Relaxed structures: Fm-3m K2Se(110) on P3221 SiO2(01-11)

3 cells of K2Se(110) on 4 of SiO2(01-11), with [1-1-2] along [2-1-10]; the film is strained by +4.2% and +3.4% in the plane and −2.8% along its normal. The learned potential PET-MAD placed the film on the substrate, for up to three pairs of terminations. DFT then relaxed up to 6 Å on each side of the interface, with the rest of the substrate held and the rest of the film rigid, and the same atoms of each slab alone.

The interface (42 K, 144 O, 21 Se and 72 Si atoms), relaxed in r2SCAN+rVV10:
279
Lattice="-9.748 0 0 0 -13.6808 0 0 0 50.4" pbc="T T F"
O -6.203 -8.203 7.134
O -1.329 -8.203 7.134
O -8.64 -1.363 7.134
O -3.766 -1.363 7.134
O -7.939 -10.209 7.933
O -3.065 -10.209 7.933
O -5.503 -3.368 7.933
O -0.628 -3.368 7.933
Si -7.017 -8.865 8.248
Si -2.143 -8.865 8.248
Si -9.454 -2.025 8.248
Si -4.58 -2.025 8.248
O -4.987 -12.065 8.398
O -0.113 -12.065 8.398
O -7.424 -5.225 8.398
O -2.55 -5.225 8.398
Si -8.438 -11.415 8.818
Si -3.564 -11.415 8.818
Si -6.001 -4.575 8.818
Si -1.127 -4.575 8.818
O -7.445 -12.691 8.946
O -2.571 -12.691 8.946
O -5.008 -5.851 8.946
O -0.134 -5.851 8.946
O -8.102 -7.816 9.037
O -3.228 -7.816 9.037
O -5.665 -0.976 9.037
O -0.791 -0.976 9.037
Si -5.941 -13.118 9.103
Si -1.067 -13.118 9.103
Si -8.378 -6.278 9.103
Si -3.504 -6.278 9.103
O -6.168 -9.375 9.606
O -1.294 -9.375 9.606
O -8.605 -2.534 9.606
O -3.731 -2.534 9.606
O -8.648 -10.972 10.379
O -3.774 -10.972 10.379
O -6.211 -4.132 10.379
O -1.337 -4.132 10.379
O -5.596 -12.841 11.049
O -0.722 -12.841 11.049
O -8.033 -6.001 11.049
O -3.159 -6.001 11.049
Si -6.154 -8.978 11.137
Si -1.28 -8.978 11.137
Si -8.591 -2.137 11.137
Si -3.717 -2.137 11.137
O -5.162 -7.708 11.421
O -0.288 -7.708 11.421
O -7.599 -0.868 11.421
O -2.725 -0.868 11.421
Si -9.575 -11.444 11.571
Si -4.701 -11.444 11.571
Si -7.138 -4.604 11.571
Si -2.264 -4.604 11.571
O -7.569 -8.545 11.772
O -2.695 -8.545 11.772
O -5.132 -1.704 11.772
O -0.258 -1.704 11.772
O -5.731 -10.295 12
O -0.857 -10.295 12
Si -8.588 -7.352 11.991
Si -3.714 -7.352 11.991
O -8.168 -3.454 12
O -3.294 -3.454 12
Si -6.151 -0.511 11.991
Si -1.277 -0.511 11.991
O -8.641 -11.759 12.826
O -3.767 -11.759 12.826
O -6.204 -4.918 12.826
O -1.33 -4.918 12.826
O -8.641 -7.034 13.567
O -3.767 -7.034 13.567
O -6.204 -0.194 13.567
O -1.33 -0.194 13.567
Si -8.616 -11.497 14.422
Si -3.742 -11.497 14.422
Si -6.179 -4.657 14.422
Si -1.305 -4.657 14.422
O -5.636 -8.566 14.57
O -0.762 -8.566 14.57
O -8.073 -1.726 14.57
O -3.199 -1.726 14.57
O -7.656 -10.236 14.742
O -2.782 -10.236 14.742
O -5.219 -3.396 14.742
O -0.345 -3.396 14.742
Si -9.575 -7.279 14.857
Si -4.701 -7.279 14.857
Si -7.138 -0.438 14.857
Si -2.264 -0.438 14.857
O -5.219 -11.161 14.972
O -0.345 -11.161 14.972
O -7.656 -4.321 14.972
O -2.782 -4.321 14.972
O -8.073 -12.832 15.145
O -3.199 -12.832 15.145
O -5.636 -5.992 15.145
O -0.762 -5.992 15.145
Si -6.179 -9.9 15.293
Si -1.305 -9.9 15.293
Si -8.616 -3.06 15.293
Si -3.742 -3.06 15.293
O -8.641 -7.523 16.148
O -3.767 -7.523 16.148
O -6.204 -0.683 16.148
O -1.33 -0.683 16.148
O -6.204 -9.639 16.888
O -1.33 -9.639 16.888
O -8.641 -2.799 16.888
O -3.767 -2.799 16.888
Si -8.616 -7.262 17.743
Si -3.742 -7.262 17.743
Si -6.179 -0.421 17.743
Si -1.305 -0.421 17.743
O -8.073 -11.171 17.892
O -3.199 -11.171 17.892
O -5.636 -4.33 17.892
O -0.762 -4.33 17.892
O -5.219 -12.841 18.064
O -0.345 -12.841 18.064
O -7.656 -6.001 18.064
O -2.782 -6.001 18.064
Si -7.138 -9.883 18.179
Si -2.264 -9.883 18.179
Si -9.575 -3.043 18.179
Si -4.701 -3.043 18.179
O -5.219 -6.926 18.294
O -0.345 -6.926 18.294
O -7.656 -0.085 18.294
O -2.782 -0.085 18.294
O -8.073 -8.596 18.466
O -3.199 -8.596 18.466
O -5.636 -1.756 18.466
O -0.762 -1.756 18.466
Si -8.616 -12.505 18.614
Si -3.742 -12.505 18.614
Si -6.179 -5.665 18.614
Si -1.305 -5.665 18.614
O -6.204 -10.128 19.469
O -1.33 -10.128 19.469
O -8.641 -3.287 19.469
O -3.767 -3.287 19.469
O -8.641 -12.244 20.21
O -3.767 -12.244 20.21
O -6.204 -5.403 20.21
O -1.33 -5.403 20.21
Si -1.24 -9.762 21.03
Si -6.097 -9.835 21.06
Si -8.607 -3.041 21.075
Si -3.765 -3.001 21.064
O -5.775 -0.064 21.086
O -0.82 -0.074 21.192
O -5.099 -8.587 21.296
O -0.178 -8.619 21.331
Si -4.772 -12.537 21.45
O -7.968 -6.898 21.366
O -2.777 -1.766 21.403
O -7.706 -1.735 21.357
Si -9.524 -12.589 21.481
O -3.037 -6.941 21.483
O -2.692 -9.519 21.623
Si -7.011 -5.61 21.577
Si -2.201 -5.557 21.58
O -0.347 -2.697 21.61
O -5.248 -2.631 21.566
O -7.543 -9.501 21.681
O -5.551 -11.166 21.789
O -3.253 -4.351 21.763
O -7.973 -4.325 21.818
Si -6.232 -1.392 21.914
O -0.738 -11.174 21.979
Si -3.698 -8.294 22.047
Si -8.498 -8.246 22.048
Si -1.307 -1.443 21.975
O -8.484 -12.81 22.644
O -5.87 -5.862 22.702
O -3.968 -13.005 22.761
O -1.242 -5.529 22.873
O -6.239 -1.127 23.493
O -1.238 -1.066 23.528
O -3.851 -8.327 23.627
O -8.598 -8.052 23.634
Si -1.148 -10.93 23.731
O -0.961 -9.387 23.955
O -2.656 -11.271 24.059
Si -8.445 -12.532 24.24
Si -3.68 -12.52 24.267
Si -5.895 -5.613 24.313
O -0.19 -11.918 24.542
O -7.368 -11.382 24.48
Si -1.204 -5.494 24.503
O -7.472 -5.392 24.564
O -3.017 -2.543 24.625
O -5.027 -4.306 24.719
O -7.88 -2.788 24.748
Si -9.728 -8.332 24.804
Si -7.011 -1.412 24.917
O -0.857 -6.978 24.991
O -0.109 -4.426 25.025
Si -1.985 -1.304 24.985
O -8.2 -0.225 24.977
O -2.987 -13.663 25.138
O -4.914 -11.963 25.123
O -5.788 -9.458 25.075
Si -4.563 -8.357 25.096
O -5.375 -6.898 25.158
O -2.62 -5.084 25.189
Si -8.268 -4.228 25.379
Si -3.641 -3.799 25.431
Si -6.172 -10.974 25.505
O -9.286 -8.936 26.165
O -1.067 -1.418 26.238
O -6.178 -1.3 26.219
O -3.618 -8.553 26.325
K -1.735 -10.194 27.03
K -7.234 -7.94 27.208
K -4.457 -0.021 27.374
Se -7.764 -4.622 27.495
K -8.52 -0.859 27.486
Se -6.788 -11.309 27.611
K -4.11 -6.396 27.582
Se -3.85 -3.34 27.606
K -0.819 -3.407 27.747
K -5.927 -3.397 29.93
K -8.921 -12.316 30.218
Se -2.338 -11.35 30.191
K -5.443 -10.184 30.244
K -2.333 -1.015 30.27
K -2.509 -8.084 30.44
Se -5.607 -6.912 30.366
K -8.624 -5.467 30.44
Se -9.036 -2.032 30.441
K -4.062 -12.482 32.858
Se -7.285 -11.323 32.861
K -0.758 -10.169 32.861
K -7.311 -7.922 32.858
Se -0.787 -6.763 32.861
K -4.008 -5.609 32.861
K -0.812 -3.362 32.858
Se -4.036 -2.203 32.861
K -7.257 -1.048 32.861
K -8.936 -12.482 35.482
Se -2.411 -11.323 35.484
K -5.632 -10.169 35.484
K -2.437 -7.922 35.482
Se -5.661 -6.763 35.484
K -8.882 -5.609 35.484
K -5.686 -3.362 35.482
Se -8.91 -2.203 35.484
K -2.383 -1.048 35.484
K -4.062 -12.482 38.105
Se -7.285 -11.323 38.108
K -0.758 -10.169 38.108
K -7.311 -7.922 38.105
Se -0.787 -6.763 38.108
K -4.008 -5.609 38.108
K -0.812 -3.362 38.105
Se -4.036 -2.203 38.108
K -7.257 -1.048 38.108
K -8.961 -12.499 40.665
K -5.606 -10.151 40.668
K -2.462 -7.939 40.665
K -8.856 -5.59 40.668
K -5.711 -3.379 40.665
K -2.357 -1.03 40.668
Se -2.413 -11.324 40.796
Se -5.662 -6.764 40.796
Se -8.912 -2.204 40.796
Se -7.288 -11.32 43.136
Se -0.79 -6.76 43.136
Se -4.039 -2.2 43.136
K -4.211 -12.588 43.273
K -0.609 -10.063 43.274
K -7.461 -8.028 43.273
K -3.858 -5.503 43.274
K -0.962 -3.467 43.273
K -7.107 -0.942 43.274

The strained slab of Fm-3m K2Se(110) alone (42 K and 21 Se atoms), relaxed in r2SCAN+rVV10:
63
Lattice="-9.748 0 0 0 -13.6808 0 0 0 28.8" pbc="T T F"
K -4.125 -12.488 6.619
K -0.53 -9.985 6.616
K -7.381 -7.935 6.624
K -3.774 -5.412 6.604
K -0.882 -3.373 6.631
K -7.026 -0.851 6.612
Se -7.198 -11.234 6.757
Se -0.702 -6.677 6.757
Se -3.949 -2.112 6.752
Se -2.324 -11.23 9.095
Se -5.577 -6.663 9.09
Se -8.822 -2.107 9.095
K -8.87 -12.403 9.228
K -5.515 -10.046 9.219
K -2.379 -7.844 9.226
K -8.765 -5.491 9.216
K -5.628 -3.286 9.218
K -2.264 -0.936 9.221
K -3.971 -12.383 11.781
Se -7.195 -11.224 11.783
K -0.668 -10.07 11.783
K -7.221 -7.823 11.781
Se -0.696 -6.664 11.783
K -3.917 -5.509 11.783
K -0.722 -3.263 11.781
Se -3.946 -2.103 11.783
K -7.167 -0.949 11.783
K -8.845 -12.383 14.404
Se -2.321 -11.224 14.407
K -5.542 -10.07 14.407
K -2.347 -7.823 14.404
Se -5.57 -6.664 14.407
K -8.791 -5.509 14.407
K -5.596 -3.263 14.404
Se -8.82 -2.103 14.407
K -2.293 -0.949 14.407
K -3.971 -12.383 17.028
Se -7.195 -11.224 17.03
K -0.668 -10.07 17.03
K -7.221 -7.823 17.028
Se -0.696 -6.664 17.03
K -3.917 -5.509 17.03
K -0.722 -3.263 17.028
Se -3.946 -2.103 17.03
K -7.167 -0.949 17.03
K -8.871 -12.4 19.588
K -5.516 -10.051 19.59
K -2.372 -7.84 19.588
K -8.766 -5.491 19.59
K -5.621 -3.279 19.588
K -2.267 -0.931 19.59
Se -2.323 -11.225 19.718
Se -5.572 -6.665 19.718
Se -8.821 -2.104 19.718
Se -7.198 -11.221 22.058
Se -0.699 -6.661 22.058
Se -3.949 -2.1 22.058
K -4.121 -12.489 22.196
K -0.518 -9.964 22.196
K -7.371 -7.928 22.196
K -3.768 -5.403 22.196
K -0.872 -3.368 22.196
K -7.017 -0.843 22.196
